Relaxed structures: Fm-3m MgSe(100) on C2221 Y3TaO7(010)

4 cells of MgSe(100) on 1 of Y3TaO7(010), with [01-1] along [001]; the film is strained by −3.3% and −3.7% in the plane and +2.3% along its normal. The learned potential PET-MAD placed the film on the substrate, for up to three pairs of terminations. DFT then relaxed up to 6 Å on each side of the interface, with the rest of the substrate held and the rest of the film rigid, and the same atoms of each slab alone.

The interface (28 Mg, 56 O, 28 Se, 8 Ta and 24 Y atoms), relaxed in r2SCAN+rVV10:
144
Lattice="7.4245 0 0 0 7.4513 0 0 0 56" pbc="T T F"
O 1.857 7.445 7.346
Y 1.898 1.614 8.625
Y 1.816 5.825 8.628
O 1.857 3.72 9.373
O 7.311 1.581 9.633
O 3.827 5.861 9.638
O 3.884 1.573 9.673
O 7.254 5.867 9.681
O 1.857 7.448 10.249
Ta 3.769 0.025 10.812
Ta 7.372 7.423 10.812
Y 0.109 3.518 10.895
Y 3.6 3.925 10.9
O 5.569 7.449 11.581
O 5.569 3.727 11.99
O 0.178 1.525 12.186
O 3.531 5.932 12.191
O 3.42 1.295 12.273
O 1.853 3.727 12.253
O 0.297 6.171 12.283
Y 5.521 1.727 13.288
Y 5.618 5.725 13.287
Y 1.804 1.944 13.654
Y 1.91 5.505 13.658
O 5.568 0 14.655
O 1.856 0 14.756
O 3.9 2.202 14.82
O 7.117 2.353 14.773
O 4.02 5.098 14.773
O 7.236 5.249 14.82
O 1.856 3.726 15.403
Y 3.712 0.195 16.108
Ta 0 3.718 16.108
Ta 3.712 3.733 16.108
Y 0 7.256 16.108
O 5.568 3.726 16.812
O 3.524 2.202 17.396
O 0.308 2.353 17.443
O 3.405 5.098 17.443
O 0.188 5.249 17.396
O 5.568 0 17.459
O 1.856 0 17.56
Y 5.622 1.991 18.54
Y 5.515 5.46 18.54
Y 1.91 1.735 18.908
Y 1.802 5.716 18.908
O 5.568 3.726 19.888
O 4.02 1.372 20.006
O 1.856 3.726 19.99
O 7.117 6.079 20.006
O 7.236 1.524 20.053
O 3.9 5.928 20.053
O 1.856 0 20.636
Ta 3.712 0.008 21.341
Y 0 3.531 21.341
Y 3.712 3.921 21.341
Ta 0 7.444 21.341
O 5.568 0 22.045
O 0.188 1.524 22.629
O 3.524 5.928 22.629
O 3.405 1.372 22.676
O 5.568 3.726 22.692
O 0.308 6.079 22.676
O 1.856 3.726 22.794
Y 5.521 1.775 23.749
Y 5.626 5.671 23.783
Y 1.802 2.005 24.156
Y 1.911 5.446 24.166
O 5.616 0.019 25.14
O 7.119 2.523 25.088
O 3.906 2.201 25.249
O 7.258 5.242 25.242
O 4.014 5.091 25.263
O 1.87 0 25.417
O 1.873 3.709 25.896
Y 3.855 0.23 26.46
Y 7.339 7.203 26.53
Ta 0.041 3.683 26.61
Ta 3.674 3.734 26.671
O 5.582 3.704 27.214
O 0.16 2.052 27.657
O 3.646 2.093 27.816
O 0.121 5.3 27.78
O 3.517 5.138 27.935
O 5.569 7.385 27.974
Y 5.655 1.986 28.81
Y 5.547 5.357 28.854
O 6.032 3.666 29.995
Se 4.312 1.72 31.752
Se 0.643 1.753 31.781
Se 0.644 5.569 31.796
Se 4.31 5.602 31.768
Mg 2.477 3.661 31.924
Mg 6.222 3.662 31.871
Mg 2.457 7.389 32.074
Mg 6.226 7.388 32.187
Mg 0.645 1.809 34.571
Mg 4.351 1.8 34.616
Se 2.506 3.66 34.637
Se 6.2 3.66 34.639
Mg 0.645 5.513 34.564
Mg 4.351 5.522 34.629
Se 2.498 7.388 34.739
Se 6.208 7.388 34.756
Se 0.652 1.798 37.466
Se 4.364 1.798 37.466
Mg 2.508 3.661 37.466
Mg 6.22 3.661 37.466
Se 0.652 5.524 37.466
Se 4.364 5.524 37.466
Mg 2.508 7.387 37.466
Mg 6.22 7.387 37.466
Mg 0.652 1.798 40.254
Mg 4.364 1.798 40.254
Se 2.508 3.661 40.254
Se 6.22 3.661 40.254
Mg 0.652 5.524 40.254
Mg 4.364 5.524 40.254
Se 2.508 7.387 40.254
Se 6.22 7.387 40.254
Se 0.652 1.798 43.042
Se 4.364 1.798 43.042
Mg 2.508 3.661 43.042
Mg 6.22 3.661 43.042
Se 0.652 5.524 43.042
Se 4.364 5.524 43.042
Mg 2.508 7.387 43.042
Mg 6.22 7.387 43.042
Se 2.51 3.659 45.786
Se 6.222 3.659 45.786
Se 2.51 7.384 45.786
Se 6.222 7.384 45.786
Mg 0.653 1.798 45.915
Mg 4.365 1.798 45.915
Mg 0.653 5.523 45.915
Mg 4.365 5.523 45.915
Mg 2.489 3.657 48.447
Mg 6.202 3.657 48.447
Mg 2.489 7.383 48.447
Mg 6.202 7.383 48.447
Se 0.634 1.793 48.698
Se 4.346 1.793 48.698
Se 0.634 5.518 48.698
Se 4.346 5.518 48.698

The strained slab of Fm-3m MgSe(100) alone (28 Mg and 28 Se atoms), relaxed in r2SCAN+rVV10:
56
Lattice="7.4245 0 0 0 7.4513 0 0 0 30.24" pbc="T T F"
Se 0.688 1.798 6.645
Se 4.4 1.798 6.645
Se 0.688 5.524 6.645
Se 4.401 5.524 6.645
Mg 2.544 3.661 6.917
Mg 6.256 3.661 6.917
Mg 2.544 7.387 6.917
Mg 6.256 7.387 6.917
Mg 0.688 1.798 9.458
Mg 4.401 1.798 9.456
Mg 0.688 5.524 9.455
Mg 4.401 5.524 9.457
Se 2.545 3.661 9.57
Se 6.257 3.661 9.57
Se 2.545 7.387 9.57
Se 6.257 7.387 9.57
Se 0.689 1.8 12.331
Se 4.402 1.8 12.331
Mg 2.545 3.663 12.331
Mg 6.258 3.663 12.331
Se 0.689 5.526 12.331
Se 4.402 5.526 12.331
Mg 2.545 7.388 12.331
Mg 6.258 7.388 12.331
Mg 0.689 1.8 15.119
Mg 4.402 1.8 15.119
Se 2.545 3.663 15.119
Se 6.258 3.663 15.119
Mg 0.689 5.526 15.119
Mg 4.402 5.526 15.119
Se 2.545 7.388 15.119
Se 6.258 7.388 15.119
Se 0.689 1.8 17.907
Se 4.402 1.8 17.907
Mg 2.545 3.663 17.907
Mg 6.258 3.663 17.907
Se 0.689 5.526 17.907
Se 4.402 5.526 17.907
Mg 2.545 7.388 17.907
Mg 6.258 7.388 17.907
Se 2.547 3.66 20.651
Se 6.259 3.66 20.651
Se 2.547 7.386 20.651
Se 6.259 7.386 20.651
Mg 0.691 1.799 20.781
Mg 4.403 1.799 20.781
Mg 0.691 5.525 20.781
Mg 4.403 5.525 20.781
Mg 2.527 3.659 23.312
Mg 6.239 3.659 23.312
Mg 2.527 7.385 23.312
Mg 6.239 7.385 23.312
Se 0.671 1.794 23.563
Se 4.384 1.794 23.563
Se 0.671 5.52 23.563
Se 4.384 5.52 23.563
